Relaxed structures: Pd(001) on CaCO3(10−14) (calcite structure)

The metal film is strained to fit the substrate, and the learned potential PET-MAD placed it. DFT then relaxed the substrate's upper half and the film's two nearest planes, with the rest of the film rigid.

The substrate's slab alone (18 C, 18 Ca and 54 O atoms), relaxed in r2SCAN+rVV10:
90
Lattice="-6.8274 -4.2417 0 7.9059 -12.7252 0 0 0 26.5221" pbc="T T F"
O 2.256 -12.354 5.501
O 6.512 -11.592 5.5
O -0.38 -8.112 5.501
O 3.876 -7.35 5.5
O -3.015 -3.87 5.501
O 1.241 -3.108 5.5
O 3.892 -13.764 6.095
O -0.853 -13.742 6.097
O -3.488 -9.5 6.097
O 1.256 -9.523 6.095
O -6.123 -5.259 6.097
O -1.379 -5.281 6.095
C -0.093 -14.79 6.181
C 3.29 -12.618 6.18
C -2.728 -10.549 6.181
C 0.655 -8.376 6.18
C -5.363 -6.307 6.181
C -1.981 -4.134 6.18
Ca 6.255 -13.734 6.256
Ca 0.221 -11.637 6.257
Ca 3.62 -9.492 6.256
Ca -2.414 -7.395 6.257
Ca 0.985 -5.25 6.256
Ca -5.049 -3.153 6.257
O 0.937 -14.739 6.98
O 3.794 -11.718 6.979
O -1.699 -10.497 6.98
O 1.159 -7.477 6.979
O -4.334 -6.256 6.98
O -1.476 -3.235 6.979
O 6.261 -12.989 8.45
O 3.626 -8.748 8.45
O 0.991 -4.506 8.45
O 0.89 -11.963 8.451
O -1.745 -7.721 8.451
O -4.381 -3.479 8.451
Ca 0.839 -14.176 9.227
O 3.185 -14.144 9.227
Ca 4.253 -12.055 9.227
C 1.229 -10.995 9.227
O 5.321 -9.966 9.227
Ca -1.796 -9.934 9.227
O 0.55 -9.902 9.227
C 4.642 -8.874 9.227
Ca 1.618 -7.813 9.227
C -1.407 -6.753 9.227
Ca -4.431 -5.693 9.227
O -2.085 -5.661 9.227
O 2.686 -5.724 9.227
C 2.007 -4.632 9.227
Ca -1.018 -3.572 9.227
C -4.042 -2.511 9.227
O 0.05 -1.483 9.227
C -0.628 -0.39 9.227
O 0.788 -16.39 10.005
O -1.847 -12.148 10.005
O 2.246 -11.12 10.004
O -4.482 -7.907 10.005
O -0.389 -6.879 10.004
O -3.024 -2.637 10.004
O 0.751 -13.609 11.474
O 4.73 -12.402 11.468
O -1.884 -9.367 11.474
O 2.095 -8.16 11.468
O -4.519 -5.125 11.474
O -0.54 -3.918 11.468
Ca 1.455 -16.726 12.196
Ca -1.18 -12.484 12.196
Ca 2.253 -10.385 12.198
Ca -3.816 -8.242 12.196
Ca -0.382 -6.143 12.198
Ca -3.017 -1.901 12.198
C 1.782 -13.569 12.272
C 5.223 -11.503 12.274
C -0.853 -9.327 12.272
C 2.587 -7.261 12.274
C -3.489 -5.085 12.272
C -0.048 -3.02 12.274
O 2.534 -14.625 12.351
O -0.101 -10.383 12.351
O 4.616 -10.357 12.354
O -2.736 -6.141 12.351
O 1.981 -6.115 12.354
O -0.654 -1.874 12.354
O 2.018 -12.53 12.955
O 6.25 -11.765 12.965
O -0.617 -8.289 12.955
O 3.614 -7.523 12.965
O -3.252 -4.047 12.955
O 0.979 -3.281 12.965

The strained film alone (64 Pd atoms), relaxed in r2SCAN+rVV10:
64
Lattice="-6.8274 -4.2417 0 7.9059 -12.7252 0 0 0 26.5221" pbc="T T F"
Pd 0.729 -15.429 15.182
Pd 4.143 -13.308 15.182
Pd 1.448 -12.778 15.182
Pd -1.248 -12.248 15.182
Pd 4.861 -10.657 15.182
Pd 2.166 -10.127 15.182
Pd -0.529 -9.596 15.182
Pd -3.224 -9.066 15.182
Pd 2.885 -7.476 15.182
Pd 0.19 -6.945 15.182
Pd -2.506 -6.415 15.182
Pd -5.201 -5.885 15.182
Pd 0.908 -4.294 15.182
Pd -1.787 -3.764 15.182
Pd -4.482 -3.234 15.182
Pd -1.068 -1.113 15.182
Pd 2.437 -14.368 17.122
Pd -0.258 -13.838 17.122
Pd 5.85 -12.247 17.122
Pd 3.155 -11.717 17.122
Pd 0.46 -11.187 17.122
Pd -2.235 -10.656 17.122
Pd 3.874 -9.066 17.122
Pd 1.179 -8.535 17.122
Pd -1.516 -8.005 17.122
Pd -4.211 -7.475 17.122
Pd 1.897 -5.884 17.122
Pd -0.798 -5.354 17.122
Pd -3.493 -4.824 17.122
Pd -6.188 -4.294 17.122
Pd -0.079 -2.703 17.122
Pd -2.774 -2.173 17.122
Pd 0.732 -15.427 19.062
Pd 4.145 -13.306 19.062
Pd 1.45 -12.776 19.062
Pd -1.245 -12.246 19.062
Pd 4.864 -10.655 19.062
Pd 2.169 -10.125 19.062
Pd -0.526 -9.594 19.062
Pd -3.221 -9.064 19.062
Pd 2.887 -7.474 19.062
Pd 0.192 -6.943 19.062
Pd -2.503 -6.413 19.062
Pd -5.198 -5.883 19.062
Pd 0.911 -4.292 19.062
Pd -1.784 -3.762 19.062
Pd -4.479 -3.232 19.062
Pd -1.066 -1.111 19.062
Pd 2.439 -14.366 21.008
Pd -0.257 -13.836 21.008
Pd 5.852 -12.246 21.008
Pd 3.157 -11.715 21.008
Pd 0.462 -11.185 21.008
Pd -2.233 -10.655 21.008
Pd 3.876 -9.064 21.008
Pd 1.181 -8.534 21.008
Pd -1.514 -8.004 21.008
Pd -4.21 -7.474 21.008
Pd 1.899 -5.883 21.008
Pd -0.796 -5.353 21.008
Pd -3.491 -4.822 21.008
Pd -6.186 -4.292 21.008
Pd -0.077 -2.702 21.008
Pd -2.772 -2.171 21.008
